Relaxed structures from a DFT study of the threading screw (c-type) dislocation in ZnO (P63mc)

They can include metastable forms and reference structures, such as a clean host or a free molecule. Learned potentials proposed many of the starting structures, and made any amorphous part.

A clean dipole's atoms and cell (336 O and 336 Zn atoms), relaxed in r2SCAN:
672
Lattice="17.6855 -19.5886 2.6048 20.9499 19.5886 -2.6057 0 0 10.4225" pbc="T T T"
O 24.402 12.135 -1.488
O 14.813 12.117 -1.397
O 17.994 12.139 -1.264
O 21.203 12.141 -1.295
Zn 27.667 10.257 -1.221
O 16.38 14.975 -1.16
O 22.82 14.966 -1.198
Zn 11.523 10.251 -1.066
O 19.597 14.966 -1.102
Zn 26.068 13.071 -0.988
Zn 13.161 7.488 -0.855
Zn 24.452 10.254 -0.911
O 21.217 17.776 -0.864
Zn 22.846 7.442 -0.775
Zn 14.769 10.249 -0.791
Zn 16.375 7.446 -0.667
Zn 17.989 10.258 -0.675
Zn 21.223 10.257 -0.714
Zn 22.844 13.058 -0.702
Zn 14.756 4.657 -0.578
Zn 19.614 7.451 -0.64
Zn 16.368 13.07 -0.647
Zn 19.604 13.06 -0.594
Zn 21.253 4.644 -0.533
Zn 17.998 4.658 -0.477
Zn 17.978 15.856 -0.404
Zn 21.226 15.85 -0.431
Zn 16.39 1.881 -0.233
Zn 19.635 1.875 -0.223
O 34.017 4.654 -0.079
O 29.024 1.892 0.003
Zn 21.199 -0.893 0.128
Zn 1.883 0.891 0.095
Zn 34.02 0.896 0.134
Zn 37.277 0.901 0.093
Zn 11.361 -0.888 0.186
Zn 24.397 -0.848 0.25
Zn 5.081 0.847 0.191
Zn 30.678 0.89 0.244
O 6.535 2.13 0.174
O 30.768 4.662 0.222
Zn 13.109 -3.665 0.518
O 29.182 7.463 0.521
O 8.221 -4.65 0.619
Zn 22.807 -3.668 0.552
Zn 32.435 3.666 0.573
O 8.416 4.651 0.604
O 27.724 -4.656 0.69
O 27.549 4.656 0.704
Zn 27.615 -1.547 0.822
Zn 8.306 1.543 0.755
O 9.984 7.474 0.786
O 27.598 10.269 0.757
Zn 24.352 -6.583 0.945
Zn 9.895 -3.59 0.859
Zn 29.222 3.591 0.932
Zn 6.598 3.927 0.926
Zn 30.855 6.499 0.928
O 25.99 7.458 0.919
O 11.579 10.286 0.915
Zn 25.903 -3.929 1.001
O 25.968 13.036 0.992
O 5.048 -4.62 1.093
O 29.522 -1.999 1.15
O 10.212 1.998 1.083
O 11.602 4.701 1.139
O 13.193 7.478 1.124
O 24.383 10.258 1.067
Zn 8.331 -6.503 1.244
O 30.908 -4.702 1.215
O 6.725 -1.718 1.205
O 24.378 4.622 1.169
Zn 8.31 6.531 1.218
O 22.784 7.448 1.202
Zn 29.267 9.312 1.19
O 14.785 10.294 1.186
Zn 27.61 -6.528 1.325
O 26.047 1.72 1.275
O 16.376 7.447 1.312
O 19.585 7.452 1.34
O 17.982 10.282 1.304
O 21.185 10.283 1.264
O 16.378 13.119 1.332
O 22.792 13.106 1.279
O 14.759 4.615 1.402
Zn 27.667 6.501 1.351
Zn 27.667 12.124 1.407
O 19.583 13.103 1.384
Zn 6.741 -3.695 1.511
O 17.976 4.623 1.504
O 21.198 4.622 1.45
Zn 26.054 9.323 1.54
O 21.186 15.911 1.548
O 3.481 -1.815 1.582
O 22.804 1.815 1.632
Zn 26.069 3.696 1.588
O 17.971 15.913 1.574
Zn 30.829 -6.588 1.748
Zn 29.224 -3.828 1.735
O 32.43 -1.77 1.716
O 13.119 1.771 1.666
O 16.354 1.808 1.749
Zn 9.916 3.83 1.657
Zn 24.447 6.515 1.711
Zn 11.523 6.592 1.656
Zn 13.133 9.358 1.704
O 35.664 -1.806 1.766
O 19.592 1.812 1.76
Zn 22.818 9.318 1.805
Zn 24.418 12.095 1.751
Zn 14.736 12.155 1.834
Zn 14.738 6.524 1.905
Zn 16.358 9.332 1.892
Zn 19.592 9.332 1.93
Zn 21.207 12.135 1.936
Zn 3.528 -3.746 2.008
Zn 13.102 3.725 1.996
Zn 17.977 6.529 2.012
Zn 21.213 6.527 1.957
Zn 17.967 12.138 1.966
Zn 22.822 14.929 2.027
Zn 32.413 -3.722 2.054
O 14.689 -0.993 2.084
O 17.961 -0.981 2.077
O 21.221 -0.984 2.116
O 1.905 0.982 2.084
O 34.007 0.996 2.118
O 37.277 0.981 2.076
Zn 22.85 3.745 2.065
Zn 16.327 14.948 2.074
Zn 19.582 14.928 2.128
O 11.328 -1.049 2.219
O 5.127 1.011 2.192
Zn 16.349 3.736 2.18
Zn 19.597 3.737 2.196
O 24.44 -1.009 2.25
Zn 30.711 -0.958 2.349
Zn 5.031 -0.927 2.278
Zn 7.829 -0.644 2.261
Zn 27.149 0.643 2.329
Zn 24.351 0.929 2.338
Zn 11.398 0.959 2.288
O 30.647 1.05 2.277
O 16.332 -14.934 2.435
O 16.336 -3.756 2.363
O 19.587 -3.755 2.386
Zn 1.893 -0.959 2.442
Zn 21.188 17.706 2.373
O 19.584 -14.934 2.492
O 13.085 -3.756 2.497
O 22.835 -3.756 2.543
Zn 34.043 -0.944 2.49
Zn 37.29 -0.95 2.489
Zn 14.726 0.946 2.455
Zn 17.971 0.95 2.489
Zn 21.211 0.957 2.475
O 14.714 -12.147 2.627
O 17.958 -12.136 2.598
O 16.341 -9.337 2.635
O 14.724 -6.536 2.606
O 17.959 -6.535 2.552
O 32.41 3.757 2.552
O 22.759 -14.811 2.689
O 21.171 -12.096 2.72
O 19.57 -9.319 2.669
O 21.205 -6.541 2.654
O 8.313 1.119 2.697
O 11.475 -12.128 2.815
O 13.11 -9.349 2.752
O 11.488 -6.579 2.813
O 9.844 -3.801 2.847
Zn 13.058 -1.81 2.85
Zn 16.329 -1.833 2.797
Zn 19.581 -1.83 2.82
O 27.622 -1.122 2.762
Zn 35.654 1.835 2.815
O 22.818 -9.347 2.861
O 24.424 -6.568 2.922
Zn 3.489 1.826 2.913
Zn 32.381 1.809 2.899
O 29.173 3.802 2.921
O 6.722 3.851 2.878
O 30.821 6.577 2.903
Zn 14.716 -15.903 3.009
Zn 17.951 -15.909 2.991
O 24.45 -12.124 3.022
O 9.864 -9.328 3.017
O 26.026 -3.852 2.952
Zn 22.8 -1.825 2.96
Zn 21.184 -15.922 3.104
Zn 14.735 -4.629 3.117
Zn 17.956 -4.631 3.061
Zn 21.179 -4.633 3.148
Zn 16.345 -13.104 3.179
Zn 19.557 -13.103 3.228
O 26.055 -9.319 3.169
Zn 16.351 -7.455 3.224
O 8.257 -6.514 3.225
Zn 6.589 1.921 3.218
Zn 34.065 4.626 3.159
O 8.373 6.5 3.2
O 29.209 9.324 3.171
Zn 13.121 -13.108 3.284
Zn 14.749 -10.292 3.297
Zn 17.955 -10.278 3.261
Zn 13.154 -7.472 3.347
Zn 19.559 -7.439 3.254
O 27.669 -6.5 3.308
Zn 11.54 -4.68 3.315
Zn 25.897 -1.921 3.283
O 27.595 6.515 3.332
Zn 21.148 -10.248 3.385
Zn 22.756 -7.469 3.444
Zn 9.961 -1.939 3.409
Zn 5.026 4.686 3.39
Zn 30.871 4.675 3.388
O 9.977 9.3 3.364
O 27.595 12.123 3.39
Zn 22.739 -13.005 3.46
Zn 11.53 -10.273 3.484
Zn 24.328 -4.68 3.464
O 6.534 -3.841 3.481
Zn 29.286 1.938 3.476
O 25.996 9.324 3.52
Zn 24.387 -10.254 3.643
Zn 9.931 -7.461 3.645
O 9.911 3.587 3.626
O 25.869 3.841 3.558
O 11.558 6.463 3.63
O 30.853 -6.465 3.723
O 29.213 -3.585 3.703
O 24.359 6.556 3.692
O 13.178 9.294 3.681
O 24.384 12.122 3.73
Zn 25.992 -7.441 3.753
Zn 8.312 -4.629 3.817
Zn 29.273 7.447 3.763
O 22.776 9.333 3.783
O 14.787 12.128 3.81
Zn 27.549 -4.639 3.943
Zn 8.246 4.645 3.858
Zn 27.645 4.625 3.904
O 14.767 6.469 3.883
O 21.181 6.483 3.938
O 16.383 9.3 3.87
O 19.587 9.313 3.91
O 17.987 12.138 3.946
O 21.195 12.155 3.915
Zn 27.595 -10.242 3.989
O 3.448 -3.651 3.997
O 32.44 -3.646 4.032
O 8.115 -1.379 3.972
O 27.443 1.37 4.042
O 13.14 3.647 3.974
O 17.978 6.486 3.989
Zn 9.893 7.449 4.034
Zn 27.67 10.25 3.987
O 22.818 14.979 4.008
O 22.783 3.651 4.054
Zn 26.056 7.456 4.133
Zn 11.519 10.256 4.147
O 16.377 14.964 4.057
O 19.599 14.97 4.109
Zn 29.19 -7.438 4.153
O 16.356 3.677 4.158
O 19.571 3.676 4.175
O 4.949 -0.794 4.259
O 30.686 -0.834 4.348
O 11.382 0.839 4.287
O 24.279 0.791 4.32
Zn 9.543 1.729 4.346
Zn 11.457 4.615 4.331
Zn 24.439 10.242 4.309
Zn 26.056 13.001 4.261
Zn 5.042 -4.768 4.375
Zn 30.762 -4.61 4.407
Zn 6.326 -2.146 4.351
Zn 28.848 -1.725 4.416
O 1.829 -0.879 4.421
O 14.702 0.889 4.432
Zn 25.654 2.142 4.418
Zn 13.117 7.441 4.352
Zn 22.798 7.487 4.443
Zn 14.742 10.252 4.409
O 21.223 17.782 4.355
O 34.008 -0.885 4.467
O 37.254 -0.891 4.467
O 17.949 0.892 4.468
O 21.159 0.876 4.455
Zn 24.373 4.764 4.452
Zn 16.348 7.447 4.539
Zn 17.973 10.257 4.536
Zn 21.202 10.276 4.499
Zn 22.837 13.07 4.51
Zn 14.704 4.644 4.635
Zn 19.587 7.458 4.573
Zn 16.356 13.057 4.562
Zn 19.593 13.065 4.618
Zn 17.961 4.661 4.733
Zn 21.199 4.657 4.678
O 13.117 -1.878 4.839
O 16.361 -1.877 4.779
O 19.622 -1.88 4.802
Zn 32.319 -1.852 4.846
Zn 13.009 1.857 4.795
O 35.674 1.882 4.797
Zn 17.977 15.852 4.801
Zn 21.227 15.855 4.786
Zn 3.446 -1.874 4.904
O 22.914 -1.87 4.946
O 3.592 1.864 4.897
O 32.431 1.884 4.888
O 14.711 -15.829 4.989
O 17.962 -15.837 4.972
O 17.982 -4.655 5.041
Zn 35.629 -1.875 4.988
Zn 16.318 1.878 4.97
Zn 19.562 1.88 4.996
Zn 22.77 1.871 4.955
O 21.211 -15.832 5.094
O 14.73 -4.654 5.097
O 21.247 -4.654 5.133
O 6.919 1.885 5.149
O 34.048 4.661 5.14
O 16.35 -13.054 5.158
O 19.585 -13.047 5.209
O 17.972 -10.25 5.24
O 16.356 -7.453 5.203
O 19.6 -7.441 5.234
O 26.239 -1.894 5.214
O 13.103 -13.053 5.263
O 14.743 -10.271 5.275
O 13.144 -7.493 5.324
O 11.555 -4.776 5.295
Zn 14.746 -0.89 5.306
Zn 17.987 -0.901 5.304
Zn 21.243 -0.896 5.345
Zn 1.925 0.892 5.312
Zn 34.064 0.895 5.339
Zn 37.303 0.901 5.304
Zn 17.956 -17.761 5.407
O 22.808 -13.018 5.436
O 21.202 -10.238 5.362
O 22.839 -7.462 5.421
O 24.496 -4.664 5.434
O 10.094 -2.127 5.384
Zn 11.547 -0.845 5.401
Zn 5.267 0.886 5.396
O 5.182 4.656 5.36
O 30.879 4.789 5.369
O 11.494 -10.242 5.463
Zn 24.585 -0.891 5.456
Zn 30.866 0.85 5.462
O 29.416 2.14 5.452
O 24.45 -10.264 5.621
O 9.866 -7.463 5.628
Zn 16.363 -3.68 5.597
Zn 19.598 -3.685 5.615
Zn 16.342 -14.958 5.666
Zn 19.56 -14.953 5.712
O 26.083 -7.469 5.733
Zn 13.13 -3.665 5.709
O 29.196 7.48 5.747
Zn 17.955 -12.132 5.829
Zn 14.756 -6.486 5.832
Zn 17.968 -6.485 5.786
O 8.213 -4.647 5.815
Zn 22.829 -3.667 5.785
Zn 32.455 3.67 5.763
O 8.406 4.648 5.83
Zn 14.748 -12.151 5.86
Zn 16.357 -9.311 5.867
Zn 19.562 -9.294 5.907
Zn 21.194 -6.481 5.89
O 27.715 -4.659 5.916
O 27.539 4.661 5.902
Zn 11.542 -12.126 6.035
Zn 21.146 -12.11 5.967
Zn 13.163 -9.342 5.986
Zn 8.322 -1.542 5.965
Zn 27.648 1.548 6.034
O 9.972 7.449 6.01
O 27.602 10.298 5.968
Zn 22.786 -9.316 6.093
O 29.272 -7.468 6.129
Zn 11.576 -6.582 6.064
Zn 24.411 -6.501 6.14
Zn 10.032 -3.924 6.136
Zn 26.042 -3.593 6.144
Zn 6.731 3.589 6.07
O 25.981 7.488 6.116
O 11.579 10.26 6.125
Zn 24.383 -12.133 6.24
Zn 9.929 -9.334 6.246
Zn 29.359 3.932 6.213
Zn 30.909 6.586 6.158
O 26.021 13.13 6.236
O 6.416 -1.995 6.294
O 11.579 4.617 6.304
O 13.177 7.444 6.329
O 24.397 10.301 6.288
Zn 25.998 -9.318 6.404
Zn 8.32 -6.527 6.427
O 5.027 -4.696 6.35
O 30.885 -4.626 6.38
O 9.903 1.717 6.415
O 25.741 2.002 6.362
O 24.357 4.707 6.427
O 22.772 7.486 6.422
Zn 29.269 9.338 6.404
O 14.795 10.248 6.387
O 29.217 -1.721 6.485
Zn 8.295 6.501 6.455
Zn 27.653 6.534 6.537
O 16.382 7.435 6.52
O 17.989 10.276 6.515
O 21.188 10.298 6.478
O 16.394 13.102 6.543
O 22.81 13.124 6.489
Zn 27.598 -6.505 6.563
O 14.759 4.618 6.618
O 19.59 7.45 6.553
O 19.597 13.106 6.596
Zn 9.887 3.695 6.722
O 17.984 4.619 6.714
O 21.201 4.618 6.658
Zn 29.195 -3.698 6.799
O 32.458 -1.816 6.843
O 13.147 1.814 6.793
Zn 11.51 6.515 6.828
Zn 26.061 9.349 6.752
O 18.004 15.913 6.781
O 21.221 15.913 6.764
Zn 30.813 -6.519 6.923
Zn 6.713 -3.827 6.868
O 3.509 -1.768 6.877
O 22.835 1.772 6.928
Zn 26.04 3.831 6.946
Zn 13.132 9.325 6.905
O 35.67 -1.812 6.97
O 16.362 1.812 6.953
O 19.601 1.807 6.978
Zn 24.437 6.594 6.96
Zn 22.828 9.359 7.024
Zn 14.777 12.094 7.046
Zn 24.461 12.155 6.958
Zn 14.738 6.527 7.114
Zn 16.374 9.314 7.104
Zn 19.603 9.332 7.142
Zn 21.227 12.15 7.148
Zn 3.526 -3.722 7.208
Zn 13.101 3.745 7.218
Zn 17.983 6.524 7.223
Zn 21.218 6.524 7.169
Zn 17.989 12.131 7.179
Zn 22.873 14.949 7.241
Zn 32.411 -3.746 7.276
O 14.726 -0.982 7.294
O 17.988 -0.98 7.288
O 21.257 -0.996 7.329
O 1.937 0.995 7.296
O 34.041 0.985 7.327
O 37.3 0.981 7.288
Zn 22.853 3.724 7.265
Zn 16.377 14.929 7.283
Zn 19.616 14.931 7.34
O 17.984 -17.713 7.389
O 11.503 -1.01 7.403
O 5.3 1.05 7.431
Zn 16.354 3.738 7.386
Zn 19.604 3.733 7.412
Zn 5.23 -0.958 7.5
O 24.616 -1.05 7.489
Zn 30.911 -0.928 7.549
Zn 28.115 -0.643 7.54
Zn 8.797 0.645 7.471
Zn 11.597 0.927 7.489
O 30.822 1.01 7.462
O 16.353 -14.934 7.647
O 16.356 -3.752 7.577
O 19.605 -3.761 7.595
Zn 24.553 0.958 7.56
Zn 21.26 17.713 7.575
O 19.615 -14.941 7.696
O 13.105 -3.755 7.7
Zn 34.051 -0.956 7.686
Zn 1.901 -0.945 7.667
Zn 37.29 -0.949 7.7
Zn 17.976 0.95 7.7
Zn 21.222 0.944 7.702
Zn 14.736 0.959 7.653
O 14.733 -12.142 7.839
O 17.977 -12.141 7.809
O 16.353 -9.339 7.846
O 14.737 -6.536 7.813
O 17.971 -6.54 7.764
O 22.854 -3.758 7.763
O 32.427 3.758 7.754
O 21.212 -12.14 7.942
O 19.588 -9.334 7.884
O 21.214 -6.539 7.869
O 8.316 -1.118 7.908
O 11.517 -12.082 8.014
O 13.13 -9.333 7.964
O 11.509 -6.566 8.041
Zn 16.36 -1.828 8.013
Zn 19.611 -1.836 8.026
O 27.641 1.121 7.973
Zn 35.681 1.832 8.031
O 22.826 -9.354 8.069
O 24.443 -6.58 8.115
O 9.907 -3.849 8.088
O 26.091 -3.803 8.132
Zn 13.14 -1.825 8.123
Zn 22.883 -1.81 8.11
Zn 3.569 1.809 8.062
O 6.783 3.799 8.058
O 30.838 6.572 8.134
Zn 14.738 -15.904 8.222
Zn 17.973 -15.908 8.201
O 24.463 -12.136 8.22
O 9.871 -9.316 8.227
Zn 32.462 1.827 8.171
O 29.236 3.854 8.164
Zn 21.204 -15.925 8.334
Zn 14.756 -4.631 8.318
Zn 17.975 -4.635 8.272
Zn 16.359 -13.104 8.392
Zn 19.573 -13.111 8.443
O 26.056 -9.331 8.383
Zn 16.363 -7.457 8.435
O 8.257 -6.494 8.411
Zn 21.199 -4.63 8.371
Zn 10.041 -1.919 8.428
Zn 34.082 4.637 8.36
O 8.37 6.51 8.436
O 29.207 9.328 8.382
Zn 13.135 -13.099 8.49
Zn 14.76 -10.29 8.512
Zn 17.966 -10.282 8.473
Zn 19.573 -7.449 8.464
O 27.669 -6.518 8.543
Zn 29.365 1.922 8.494
Zn 5.087 4.676 8.527
O 27.593 6.504 8.519
Zn 21.169 -10.279 8.589
Zn 13.175 -7.466 8.573
Zn 22.774 -7.47 8.641
Zn 11.604 -4.682 8.601
Zn 24.393 -4.678 8.599
Zn 6.666 1.938 8.622
O 9.978 9.312 8.573
O 27.604 12.133 8.617
Zn 22.793 -13.09 8.654
Zn 11.547 -10.24 8.701
Zn 25.978 -1.939 8.687
O 10.092 3.839 8.692
Zn 30.934 4.684 8.675
O 26.001 9.309 8.731
Zn 9.933 -7.446 8.846
O 29.395 -3.842 8.769
O 6.718 -3.584 8.837
O 11.609 6.55 8.809
Zn 24.388 -10.272 8.851
O 30.903 -6.559 8.903
O 26.05 3.587 8.914
O 24.412 6.468 8.934
O 13.198 9.325 8.885
Zn 25.992 -7.454 8.973
Zn 8.315 4.626 9.029
Zn 29.27 7.449 8.964
O 22.8 9.304 9.001
Zn 8.383 -4.641 9.069
Zn 27.619 -4.628 9.115
O 14.788 6.48 9.096
O 21.204 6.473 9.148
O 16.401 9.297 9.083
O 19.599 9.308 9.121
Zn 27.595 -10.264 9.198
Zn 6.737 -7.44 9.246
O 3.489 -3.645 9.186
O 8.512 1.376 9.185
O 22.824 3.648 9.243
O 13.18 3.65 9.208
Zn 27.714 4.643 9.154
O 17.999 6.483 9.201
Zn 9.909 7.458 9.226
Zn 29.207 -7.462 9.344
O 32.48 -3.652 9.265
O 27.821 -1.373 9.252
O 16.393 3.676 9.365
O 19.609 3.676 9.39
Zn 26.074 7.445 9.365
Zn 5.172 -4.611 9.543
O 5.247 -0.837 9.499
O 30.985 -0.792 9.53
O 11.678 0.792 9.47
Zn 29.61 -2.144 9.629
Zn 7.087 -1.726 9.558
O 1.926 -0.887 9.644
O 24.577 0.836 9.559
O 14.798 0.879 9.632
Zn 26.416 1.727 9.627
Zn 10.301 2.144 9.562
Zn 24.502 4.614 9.619
Zn 11.585 4.765 9.587
Zn 30.891 -4.767 9.662
O 34.103 -0.876 9.666
O 37.314 -0.891 9.679
O 18.009 0.891 9.679
O 21.256 0.886 9.679
Zn 3.619 -1.855 10.007
O 16.329 -1.876 9.995
O 19.589 -1.882 10.008
O 35.642 1.88 10.013
O 13.035 -1.865 10.108
O 22.832 -1.882 10.099
O 3.512 1.879 10.051
Zn 13.182 1.873 10.115
Zn 22.945 1.854 10.057
O 14.724 -15.832 10.203
O 17.973 -15.832 10.18
Zn 32.494 -1.872 10.166
Zn 35.7 -1.88 10.207
O 32.349 1.869 10.156
O 21.226 -15.833 10.313
O 17.96 -4.655 10.252
O 14.698 -4.648 10.301
O 19.581 -13.058 10.421
O 16.346 -13.049 10.37
O 16.336 -7.448 10.415
O 19.58 -7.447 10.443
O 21.215 -4.66 10.351
O 9.708 -1.886 10.36
O 13.104 -13.044 10.471
O 14.726 -10.254 10.49
O 17.961 -10.252 10.452
O 13.101 -7.448 10.549
Zn 14.702 -0.892 10.522
Zn 17.96 -0.9 10.516
Zn 17.982 -17.756 10.614
O 22.822 -13.014 10.629
O 21.185 -10.256 10.565
O 22.795 -7.505 10.62
O 24.383 -4.785 10.58
O 11.445 -4.656 10.571
O 11.489 -10.233 10.679
O 25.847 -2.137 10.662
O 24.443 -10.268 10.833
O 9.849 -7.454 10.826
Zn 16.341 -3.681 10.806
Zn 19.575 -3.684 10.828
Zn 16.353 -14.954 10.877
Zn 19.575 -14.963 10.934
Zn 17.957 -12.134 11.041
O 26.066 -7.472 10.957
Zn 17.954 -6.485 10.996
Zn 14.747 -12.138 11.07
Zn 16.35 -9.307 11.078
Zn 19.556 -9.301 11.113
Zn 14.74 -6.477 11.05
Zn 21.176 -6.489 11.094
Zn 21.152 -12.13 11.164
Zn 13.147 -9.308 11.199
Zn 11.555 -12.111 11.262
Zn 22.765 -9.348 11.303
O 29.284 -7.477 11.327
Zn 11.519 -6.499 11.261
Zn 24.38 -12.136 11.462
Zn 9.923 -9.317 11.46
Zn 25.993 -9.329 11.612
O 17.953 -17.711 12.596
